Relaxed structures: Im-3m Ta(100) on Fm-3m Cu(100)

5 cells of Ta(100) on 9 of Cu(100), with [012] along [011]; the film is strained by +2.8% and +2.8% in the plane and −3.8% along its normal. The learned potential PET-MAD placed the film on the substrate, for up to three pairs of terminations. DFT then relaxed up to 6 Å on each side of the interface, with the rest of the substrate held and the rest of the film rigid, and the same atoms of each slab alone.

The interface (Cu63Ta35), relaxed in r2SCAN+rVV10:
98
Lattice="7.5718 0 0 0 7.5718 0 0 0 35.84" pbc="T T F"
Cu 0 2.523 6.941
Cu 2.524 2.523 6.941
Cu 5.048 2.523 6.941
Cu 0 5.047 6.941
Cu 2.524 5.047 6.941
Cu 5.048 5.047 6.941
Cu 0 7.57 6.941
Cu 2.524 7.57 6.941
Cu 5.048 7.57 6.941
Cu 1.261 1.261 8.659
Cu 3.785 1.261 8.659
Cu 6.309 1.261 8.659
Cu 1.261 3.784 8.659
Cu 3.785 3.784 8.659
Cu 6.309 3.784 8.659
Cu 1.261 6.308 8.659
Cu 3.785 6.308 8.659
Cu 6.309 6.308 8.659
Cu 0.001 0.001 10.437
Cu 2.525 0.001 10.437
Cu 5.048 0.001 10.437
Cu 0.001 2.525 10.437
Cu 2.525 2.525 10.437
Cu 5.048 2.525 10.437
Cu 0.001 5.049 10.437
Cu 2.525 5.049 10.437
Cu 5.048 5.049 10.437
Cu 1.262 1.262 12.191
Cu 3.786 1.262 12.191
Cu 6.31 1.262 12.191
Cu 1.262 3.786 12.191
Cu 3.786 3.786 12.191
Cu 6.31 3.786 12.191
Cu 1.262 6.31 12.191
Cu 3.786 6.31 12.191
Cu 6.31 6.31 12.191
Cu 2.511 5.064 13.92
Cu 5.017 5.077 13.884
Cu 5.047 0.013 13.956
Cu 0.037 2.462 13.955
Cu 2.568 2.501 14.039
Cu 5.006 2.52 13.999
Cu 0.049 5.126 13.99
Cu 2.516 7.553 14.009
Cu 7.548 7.537 14.113
Cu 6.355 3.828 15.469
Cu 1.296 3.743 15.681
Cu 3.85 1.107 15.75
Cu 1.252 1.202 15.821
Cu 6.272 1.361 15.837
Cu 3.741 4.386 15.834
Cu 5.902 6.249 15.788
Cu 1.569 6.233 15.906
Cu 3.777 6.587 16.977
Cu 2.684 2.527 17.185
Cu 5.13 3.106 17.235
Cu 7.529 4.91 17.209
Cu 7.379 7.395 17.227
Cu 0.163 2.552 17.923
Cu 1.928 0.19 18.156
Cu 4.641 1.036 18.215
Cu 3.243 4.574 18.312
Cu 5.773 5.963 18.361
Ta 6.925 0.619 19.627
Ta 0.865 5.268 19.575
Ta 2.457 2.228 19.678
Ta 5.464 3.612 19.655
Ta 3.779 6.721 19.762
Ta 0.138 2.948 21.119
Ta 4.677 1.415 21.193
Ta 3.137 4.441 21.199
Ta 6.184 5.947 21.179
Ta 1.587 7.495 21.174
Ta 6.935 0.666 22.758
Ta 2.38 2.188 22.756
Ta 5.438 3.685 22.764
Ta 0.87 5.197 22.778
Ta 3.901 6.715 22.77
Ta 4.66 1.414 24.327
Ta 0.117 2.928 24.327
Ta 3.146 4.442 24.327
Ta 6.175 5.957 24.327
Ta 1.632 7.471 24.327
Ta 6.932 0.657 25.942
Ta 2.389 2.171 25.942
Ta 5.418 3.685 25.942
Ta 0.875 5.2 25.942
Ta 3.903 6.714 25.942
Ta 4.656 1.413 27.579
Ta 0.113 2.927 27.579
Ta 3.142 4.442 27.579
Ta 6.17 5.956 27.579
Ta 1.627 7.47 27.579
Ta 6.926 0.655 28.944
Ta 2.383 2.17 28.944
Ta 5.412 3.684 28.944
Ta 0.868 5.198 28.944
Ta 3.897 6.713 28.944

The strained slab of Im-3m Ta(100) alone (Ta35), relaxed in r2SCAN+rVV10:
35
Lattice="7.5718 0 0 0 7.5718 0 0 0 22.4" pbc="T T F"
Ta 6.934 0.674 6.605
Ta 2.39 2.188 6.605
Ta 5.42 3.7 6.605
Ta 0.877 5.216 6.605
Ta 3.905 6.731 6.605
Ta 4.663 1.43 7.964
Ta 0.12 2.945 7.964
Ta 3.149 4.459 7.963
Ta 6.178 5.973 7.963
Ta 1.635 7.488 7.964
Ta 6.937 0.673 9.583
Ta 2.393 2.188 9.582
Ta 5.422 3.702 9.582
Ta 0.879 5.217 9.582
Ta 3.908 6.731 9.582
Ta 4.666 1.432 11.196
Ta 0.123 2.946 11.196
Ta 3.151 4.46 11.196
Ta 6.18 5.975 11.196
Ta 1.637 7.489 11.196
Ta 6.937 0.675 12.811
Ta 2.394 2.189 12.811
Ta 5.423 3.703 12.811
Ta 0.88 5.218 12.811
Ta 3.909 6.732 12.811
Ta 4.661 1.431 14.448
Ta 0.118 2.945 14.448
Ta 3.147 4.46 14.448
Ta 6.176 5.974 14.448
Ta 1.632 7.489 14.448
Ta 6.931 0.673 15.813
Ta 2.388 2.188 15.813
Ta 5.417 3.702 15.813
Ta 0.874 5.216 15.813
Ta 3.902 6.731 15.813
